Relaxed structures: Fm-3m Al(100) on Im-3m Mo(100)

5 cells of Al(100) on 4 of Mo(100), with [031] along [001]; the film is strained by +0.1% and +0.1% in the plane and +0.0% along its normal. The learned potential PET-MAD placed the film on the substrate, for up to three pairs of terminations. DFT then relaxed up to 6 Å on each side of the interface, with the rest of the substrate held and the rest of the film rigid, and the same atoms of each slab alone.

The interface (Al30Mo32), relaxed in r2SCAN+rVV10:
62
Lattice="6.2976 0 0 0 6.2976 0 0 0 38.4" pbc="T T F"
Mo 1.584 1.579 7.675
Mo 4.733 1.579 7.675
Mo 1.584 4.728 7.675
Mo 4.733 4.728 7.675
Mo 0.003 0 9.028
Mo 3.152 0 9.028
Mo 0.003 3.149 9.028
Mo 3.152 3.149 9.028
Mo 1.577 1.576 10.688
Mo 4.725 1.576 10.688
Mo 1.577 4.724 10.688
Mo 4.725 4.724 10.688
Mo 0 0 12.221
Mo 3.149 0 12.221
Mo 0 3.149 12.221
Mo 3.149 3.149 12.221
Mo 1.574 1.575 13.844
Mo 4.724 1.575 13.844
Mo 1.574 4.724 13.844
Mo 4.723 4.725 13.844
Mo 3.149 0.001 15.349
Mo 0 3.15 15.349
Mo 3.149 3.15 15.345
Mo 0 0.001 15.36
Mo 1.572 1.577 16.972
Mo 4.722 1.574 16.972
Mo 1.575 4.727 16.972
Mo 4.725 4.724 16.972
Mo 3.148 0.002 18.402
Mo 6.297 3.151 18.402
Mo 6.297 0.002 18.525
Mo 3.148 3.151 18.456
Al 1.607 1.635 19.963
Al 4.663 1.61 19.963
Al 1.632 4.692 19.963
Al 4.689 4.667 19.963
Al 6.296 0.003 21.263
Al 3.147 3.152 21.695
Al 4.282 0.857 22.7
Al 0.849 2.019 22.699
Al 5.44 4.29 22.701
Al 2.012 5.449 22.701
Al 6.295 0.006 24.581
Al 2.497 1.279 24.701
Al 5.021 2.507 24.701
Al 1.27 3.803 24.701
Al 3.793 5.031 24.702
Al 4.405 0.636 26.698
Al 0.626 1.895 26.698
Al 3.146 3.155 26.698
Al 5.665 4.414 26.698
Al 1.886 5.674 26.698
Al 6.292 0.004 28.71
Al 2.513 1.264 28.71
Al 5.032 2.523 28.71
Al 1.254 3.783 28.71
Al 3.773 5.043 28.71
Al 4.403 0.633 30.736
Al 0.624 1.893 30.736
Al 3.143 3.152 30.736
Al 5.662 4.412 30.736
Al 1.884 5.671 30.736

The strained slab of Fm-3m Al(100) alone (Al30), relaxed in r2SCAN+rVV10:
30
Lattice="6.2976 0 0 0 6.2976 0 0 0 24" pbc="T T F"
Al 6.291 0.013 7.075
Al 2.512 1.272 7.075
Al 5.031 2.532 7.075
Al 1.253 3.792 7.075
Al 3.772 5.051 7.075
Al 4.402 0.643 9.077
Al 0.623 1.902 9.077
Al 3.142 3.162 9.077
Al 5.661 4.421 9.077
Al 1.883 5.681 9.077
Al 6.291 0.013 11.048
Al 2.513 1.273 11.048
Al 5.032 2.532 11.048
Al 1.253 3.792 11.048
Al 3.772 5.051 11.048
Al 4.402 0.643 13.009
Al 0.624 1.903 13.009
Al 3.143 3.162 13.009
Al 5.662 4.422 13.009
Al 1.883 5.681 13.009
Al 6.289 0.012 15.02
Al 2.51 1.271 15.02
Al 5.029 2.531 15.02
Al 1.251 3.79 15.02
Al 3.77 5.05 15.02
Al 4.4 0.641 17.047
Al 0.621 1.9 17.047
Al 3.14 3.16 17.047
Al 5.659 4.419 17.047
Al 1.881 5.679 17.047
